Relaxed surfaces of In7Si2O8 (Fm-3m)

Miller indices refer to the conventional cell with roughly a = 10.4 Å. A slab's termination, or an adsorbate's site, needn't be the most stable one. Unless it was free, the lattice is the bulk crystal's, which may come from another functional.

A (111) slab (14 In, 16 O and 4 Si atoms), relaxed in PBEsol:
34
Lattice="7.3047 0 0 -3.6524 6.3261 0 0 0 24.3949" pbc="T T F"
In 3.652 0.371 7.596
In 2.148 2.978 7.596
In 5.157 2.978 7.596
O 1.37 0.791 8.145
O 5.935 0.791 8.145
O 3.652 4.744 8.145
Si 0 0 8.474
In 0 4.217 8.899
O 3.652 2.109 9.279
O 0 0 10.294
In 0 2.136 10.762
In -1.803 5.258 10.762
In 1.803 5.258 10.762
Si 3.652 2.109 10.902
O 2.278 1.315 11.459
O 5.027 1.315 11.459
O 3.652 3.696 11.459
O 0 2.63 12.936
O -1.375 5.011 12.936
O 1.375 5.011 12.936
Si 0 4.217 13.493
In 1.849 1.068 13.633
In 5.455 1.068 13.633
In 3.652 4.191 13.633
O 0 0 14.101
O 0 4.217 15.115
In 3.652 2.109 15.496
Si 0 0 15.921
O 0 1.582 16.25
O -2.282 5.535 16.25
O 2.282 5.535 16.25
In -1.505 3.349 16.799
In 1.505 3.349 16.799
In 0 5.955 16.799

A (331) slab (35 In, 40 O and 10 Si atoms), relaxed in PBEsol with the first 29 atoms held:
85
Lattice="7.3047 0 0 3.6524 15.9203 0 0 0 26.1898" pbc="T T F"
O 3.652 11.946 10.935
O 7.305 14.029 11.407
O 2.295 3.448 11.543
O 5.01 3.448 11.543
In 7.305 2.721 11.715
O 3.652 8.787 11.68
Si 3.652 2.514 11.764
In 5.328 10.508 11.91
In 9.281 10.508 11.91
In 0 0 12.356
In 1.676 5.412 12.802
In 5.629 5.412 12.802
Si 7.305 13.407 12.949
O 7.305 7.133 13.033
In 3.652 13.2 12.997
O 5.947 12.472 13.169
O 8.662 12.472 13.169
O 3.652 1.891 13.305
O 7.305 3.975 13.777
O 5.947 9.313 13.913
O 8.662 9.313 13.913
O 7.305 14.652 14.05
Si 7.305 8.379 14.134
In 3.652 8.586 14.085
In 1.976 0.453 14.28
In 5.328 0.453 14.28
In 3.652 5.865 14.726
In 5.328 11.277 15.172
In 9.281 11.277 15.172
In 4.599 14.356 6.838
In 3.452 4.2 7.103
O 0.68 0.546 7.798
In 9.308 9.285 7.854
In 5.039 9.615 7.895
In 7.549 12.646 8.113
O 3.325 11.148 8.38
O 5.373 0.47 8.582
Si 6.802 1.205 8.6
In 3.3 1.505 8.588
O 4.673 13.418 8.959
O 3.634 8.132 9.091
O 6.965 2.615 9.328
O 9.33 13.349 9.302
Si 3.417 12.436 9.374
In 5.38 4.484 9.544
In 1.851 4.7 9.617
In 7.287 10.168 9.918
In 5.63 15.041 10.157
In 8.948 15.144 10.514
Si 3.664 7.531 10.599
O 3.726 1.26 10.737
In 7.212 7.406 10.755
O 2.337 6.546 10.889
O 5.027 6.587 10.871
O 7.327 5.005 11.112
O 3.643 12.95 15.208
In 3.628 3.045 15.328
Si 7.302 3.374 15.322
O 1.34 2.391 15.507
O 5.947 2.416 15.52
O 7.299 7.679 15.647
O 3.647 0.821 15.761
O 3.641 9.914 15.897
O 9.566 15.137 16.018
O 4.944 15.198 16.019
Si 3.621 14.226 16.313
In 7.364 14.412 16.328
O 7.329 4.622 16.401
In 1.738 6.678 16.572
In 5.553 6.723 16.577
In 7.285 11.674 17.233
Si 3.69 9.27 17.473
In 1.698 1.095 17.59
In 5.494 1.273 17.637
O 5.059 8.439 17.614
O 3.72 3.066 17.664
O 2.287 8.411 17.683
O 3.611 13.647 17.801
Si 3.693 4.611 18.07
O 2.269 5.286 18.317
O 5.082 5.357 18.293
O 3.5 10.503 18.53
In 7.383 4.037 18.605
In 4.821 12.25 18.846
In 8.704 9.886 19.271

A (210) slab (35 In, 40 O and 10 Si atoms), relaxed in PBEsol with the first 27 atoms held:
85
Lattice="10.3304 0 0 -5.1652 11.5498 0 0 0 25.8898" pbc="T T F"
In 5.165 3.37 10.825
O 3.543 7.063 11.361
O 6.788 7.063 11.361
In 5.165 11.36 11.695
Si -2.583 5.775 11.79
Si 2.583 5.775 11.79
In 5.165 0.19 11.885
O 3.543 4.487 12.219
O 6.788 4.487 12.219
In 5.165 8.18 12.755
O -3.543 9.966 12.812
O 3.543 9.966 12.812
In 0 2.31 12.945
In 2.795 2.31 12.945
In 7.535 2.31 12.945
O -1.623 6.204 13.078
O 1.623 6.204 13.078
In 0 7.99 13.135
O 3.543 0.133 13.671
O 6.788 0.133 13.671
In 5.165 4.43 14.005
Si -2.583 10.395 14.1
Si 2.583 10.395 14.1
In 0 4.81 14.195
O -1.623 9.107 14.529
O 1.623 9.107 14.529
In 5.165 1.25 15.065
In -1.885 4.372 7.224
In 0.03 1.881 7.449
Si 6.909 7.514 7.55
In 5.23 2.712 7.797
O -2.092 6.578 7.827
In -0.026 10.89 8.063
O 0.068 4.718 8.443
In 5.282 10.338 8.385
O 6.693 0.93 8.547
O 3.644 0.979 8.506
In 2.344 4.601 8.489
O -3.319 8.855 8.508
O 8.876 2.364 9.242
O 1.549 2.49 9.28
In -0.424 6.661 9.251
In 5.069 6.302 9.573
Si 2.544 1.224 9.673
Si 7.789 1.219 9.709
O -3.584 11.467 10.025
O 3.476 11.461 10.244
In -0.095 3.668 10.394
O -1.592 5.31 10.569
O 1.594 5.263 10.58
In 0.011 9.096 10.575
In -2.862 9.2 10.654
In 2.88 9.296 10.731
O 5.154 9.346 10.798
O 3.419 1.611 11.05
O 6.889 1.761 11.021
O 6.911 3.009 14.84
O 3.442 2.859 14.869
O 0.012 6.823 15.092
In 2.286 6.874 15.158
In -2.303 6.97 15.236
In 5.155 7.074 15.315
O -3.573 10.859 15.321
O 3.571 10.906 15.31
In 0.095 0.952 15.496
O 1.689 4.709 15.646
O -1.581 4.703 15.864
Si 2.542 3.401 16.181
Si 7.786 3.396 16.216
In 0.096 9.868 16.317
O 8.781 2.13 16.61
O 1.454 2.256 16.648
In 5.589 9.509 16.639
O 3.637 3.69 17.342
In 7.987 0.018 17.401
O 6.686 3.641 17.384
O -1.847 7.315 17.382
O 5.098 11.452 17.447
In -0.116 5.832 17.505
In 5.192 5.28 17.826
In 5.1 1.908 18.093
O -3.074 9.592 18.063
Si -1.744 8.656 18.34
In -0.03 2.739 18.44
In 1.885 0.248 18.666

A (311) slab (28 In, 32 O and 8 Si atoms), relaxed in PBEsol with the first 32 atoms held:
68
Lattice="7.3047 0 0 -3.6524 12.1135 0 0 0 25.8205" pbc="T T F"
In -1.676 5.921 10.51
In 1.676 5.921 10.51
O 0 9.628 10.464
Si 0 0 10.574
In 0 12.023 10.766
O 2.295 3.713 11.263
O 5.01 3.713 11.263
In 3.652 7.709 11.353
O -2.295 11.704 11.442
O 2.295 11.704 11.442
In 0 3.394 11.939
Si 3.652 3.304 12.132
O 0 5.789 12.242
In -1.676 9.496 12.196
In 1.676 9.496 12.196
O 3.652 1.666 12.421
O 0 8.245 13.399
In 1.976 0.415 13.625
In 5.328 0.415 13.625
O 3.652 4.122 13.579
Si 0 6.607 13.689
In 3.652 6.517 13.881
O -2.295 10.32 14.378
O 2.295 10.32 14.378
In 0 2.202 14.468
O -1.358 6.198 14.557
O 1.358 6.198 14.557
In 0 10.002 15.054
Si 3.652 9.911 15.246
In 1.976 3.99 15.31
In 5.328 3.99 15.31
O 3.652 0.283 15.357
O 3.652 7.041 7.147
In 0 6.037 7.255
In -2.089 11.163 7.341
In 2.089 11.163 7.341
Si 3.652 5.675 7.913
In 3.652 0.996 8.095
O -1.362 9.232 8.174
O 1.362 9.232 8.174
O 2.276 4.983 8.339
O 5.029 4.983 8.339
In 3.652 8.7 8.639
Si 0 8.839 9.008
O 3.652 11.394 9.111
In 1.702 2.85 9.218
In 5.602 2.85 9.218
O 0 7.179 9.296
O 0 4.323 9.913
O 0 1.663 10.381
O 3.652 8.248 15.44
O 3.652 5.588 15.908
O 3.652 2.732 16.525
In -1.95 7.061 16.603
In 1.95 7.061 16.603
O 3.652 10.631 16.709
Si 3.652 1.072 16.812
In 0 1.211 17.182
O -1.376 4.928 17.482
O 1.376 4.928 17.482
O 2.29 0.679 17.647
O 5.014 0.679 17.647
In 0 8.915 17.725
Si 0 4.236 17.908
In -2.089 10.862 18.48
In 2.089 10.862 18.48
In 3.652 3.875 18.565
O 0 2.87 18.674
